Relaxed structures: Pnma YCrO3(100) on F-43m ZnS(110)

1 cell of YCrO3(100) on 2 of ZnS(110), with [001] along [001]; the film is strained by +2.8% and +0.9% in the plane and −1.6% along its normal. The learned potential PET-MAD placed the film on the substrate, for up to three pairs of terminations. DFT then relaxed up to 6 Å on each side of the interface, with the rest of the substrate held and the rest of the film rigid, and the same atoms of each slab alone.

The interface (14 Cr, 42 O, 20 S, 14 Y and 20 Zn atoms), relaxed in r2SCAN+rVV10:
110
Lattice="0 5.3705 0 -7.595 0 0 0 0 50.4" pbc="T T F"
S -3.799 4.121 6.669
S -0.002 4.121 6.669
Zn -5.699 3.067 7.234
Zn -1.902 3.067 7.234
Zn -7.593 5.366 8.609
Zn -3.796 5.366 8.609
S -5.695 1.343 8.71
S -1.898 1.343 8.71
Zn -5.695 2.696 10.617
Zn -1.898 2.696 10.617
S -7.594 4.047 10.568
S -3.796 4.047 10.568
Zn -3.798 0 12.487
Zn 0 0 12.487
S -5.696 1.343 12.487
S -1.899 1.343 12.487
Zn -5.696 2.685 14.386
Zn -1.899 2.685 14.386
S -3.798 4.028 14.386
S 0 4.028 14.386
Zn -3.798 0 16.285
Zn 0 0 16.285
S -5.696 1.343 16.285
S -1.899 1.343 16.285
Zn -5.696 2.685 18.184
Zn -1.899 2.685 18.184
S -3.798 4.028 18.184
S 0 4.028 18.184
S -5.698 1.312 20.066
S -1.901 1.336 20.103
Zn -3.788 5.356 20.09
Zn -0.012 5.356 20.089
Zn -5.699 2.624 21.978
S -3.788 3.968 21.966
S -0.016 3.968 21.965
Zn -1.902 2.585 22.076
Zn -7.463 5.265 23.837
Zn -3.937 5.264 23.839
S -5.7 1.414 23.92
S -1.902 1.265 24.022
O -7.405 4.12 25.487
O -3.985 4.118 25.488
Y -1.896 3.168 26.162
Cr -7.551 0.314 26.64
Cr -3.835 0.313 26.641
Y -5.696 3.022 26.612
O -5.692 0.794 26.732
O -1.897 5.269 26.763
O -3.406 2.066 27.468
O -0.384 2.064 27.465
O -7.295 4.729 28.224
O -4.091 4.73 28.227
Y -1.896 0.4 28.945
O -5.693 2.568 28.939
Cr -7.581 3.056 29.177
Cr -3.803 3.055 29.173
O -1.893 3.572 29.377
Y -5.695 0.351 29.471
O -3.405 1.44 30.27
O -0.39 1.441 30.27
O -7.158 4.119 30.798
O -4.201 4.114 30.804
Y -1.909 2.962 31.565
O -5.699 0.937 31.705
Cr -7.593 0.364 31.899
Cr -3.796 0.364 31.899
O -1.893 5.164 32.091
Y -5.683 3.136 32.23
O -3.391 1.986 32.992
O -0.431 1.981 32.997
O -7.189 4.67 33.525
O -4.231 4.667 33.518
Y -1.885 0.454 34.286
O -5.69 2.48 34.426
Cr -7.594 3.051 34.618
Cr -3.796 3.05 34.618
O -1.901 3.624 34.811
Y -5.707 0.277 34.951
O -3.36 1.434 35.72
O -0.404 1.43 35.711
O -7.158 4.119 36.238
O -4.201 4.114 36.244
Y -1.909 2.962 37.005
O -5.699 0.937 37.145
Cr -7.593 0.364 37.339
Cr -3.796 0.364 37.339
O -1.893 5.164 37.531
Y -5.683 3.136 37.67
O -3.391 1.986 38.432
O -0.431 1.981 38.438
O -7.167 4.645 38.96
O -4.221 4.646 38.959
Y -1.898 0.446 39.704
O -5.698 2.507 39.984
Cr -3.771 3.067 40.095
Cr -0.03 3.065 40.087
O -1.899 3.634 40.301
Y -5.697 0.223 40.439
O -3.403 1.404 41.052
O -0.395 1.405 41.055
O -4.192 4.169 41.749
O -7.206 4.17 41.756
Y -1.897 3.034 42.609
Cr -3.664 0.51 42.718
Cr -0.133 0.507 42.719
O -5.694 0.706 42.7
Y -5.697 2.88 42.99
O -1.901 5.183 43.067
O -3.653 2.145 43.66
O -0.144 2.14 43.666

The strained slab of Pnma YCrO3(100) alone (14 Cr, 42 O and 14 Y atoms), relaxed in r2SCAN+rVV10:
70
Lattice="0 5.3705 0 -7.595 0 0 0 0 32" pbc="T T F"
O -7.447 3.826 7.005
O -3.938 3.826 7.006
O -5.692 0.742 7.641
Y -1.894 3.118 7.742
Cr -7.501 0.121 7.909
Cr -3.883 0.12 7.91
Y -5.693 2.941 8.048
O -1.894 5.269 7.98
O -3.4 1.854 8.942
O -0.389 1.855 8.944
O -7.221 4.638 9.56
O -4.164 4.637 9.561
Y -1.894 0.431 10.223
O -5.691 2.42 10.338
Cr -3.81 2.966 10.548
Cr -7.573 2.967 10.552
O -1.894 3.532 10.652
Y -5.693 0.238 10.906
O -3.379 1.381 11.67
O -0.417 1.384 11.671
O -7.158 4.048 12.179
O -4.2 4.044 12.185
Y -1.909 2.892 12.946
O -5.699 0.867 13.086
Cr -7.593 0.294 13.28
Cr -3.796 0.293 13.28
O -1.892 5.093 13.472
Y -5.682 3.065 13.611
O -3.391 1.915 14.372
O -0.431 1.91 14.378
O -7.188 4.6 14.906
O -4.23 4.596 14.899
Y -1.884 0.383 15.667
O -5.69 2.409 15.807
Cr -7.593 2.981 15.999
Cr -3.795 2.98 15.999
O -1.9 3.553 16.192
Y -5.707 0.206 16.331
O -3.359 1.364 17.101
O -0.403 1.359 17.092
O -7.158 4.048 17.619
O -4.2 4.044 17.625
Y -1.909 2.892 18.386
O -5.699 0.867 18.526
Cr -7.593 0.294 18.72
Cr -3.796 0.293 18.72
O -1.892 5.093 18.912
Y -5.682 3.065 19.051
O -3.391 1.915 19.813
O -0.431 1.91 19.819
O -7.166 4.574 20.341
O -4.221 4.576 20.34
Y -1.897 0.376 21.085
O -5.698 2.437 21.365
Cr -3.77 2.996 21.476
Cr -0.029 2.995 21.468
O -1.898 3.563 21.682
Y -5.697 0.152 21.82
O -3.402 1.333 22.433
O -0.395 1.335 22.436
O -7.205 4.1 23.137
O -4.191 4.099 23.13
Y -1.896 2.963 23.99
Cr -3.664 0.439 24.099
Cr -0.132 0.436 24.1
O -5.693 0.636 24.081
Y -5.697 2.809 24.371
O -1.9 5.113 24.448
O -3.652 2.075 25.041
O -0.143 2.069 25.047
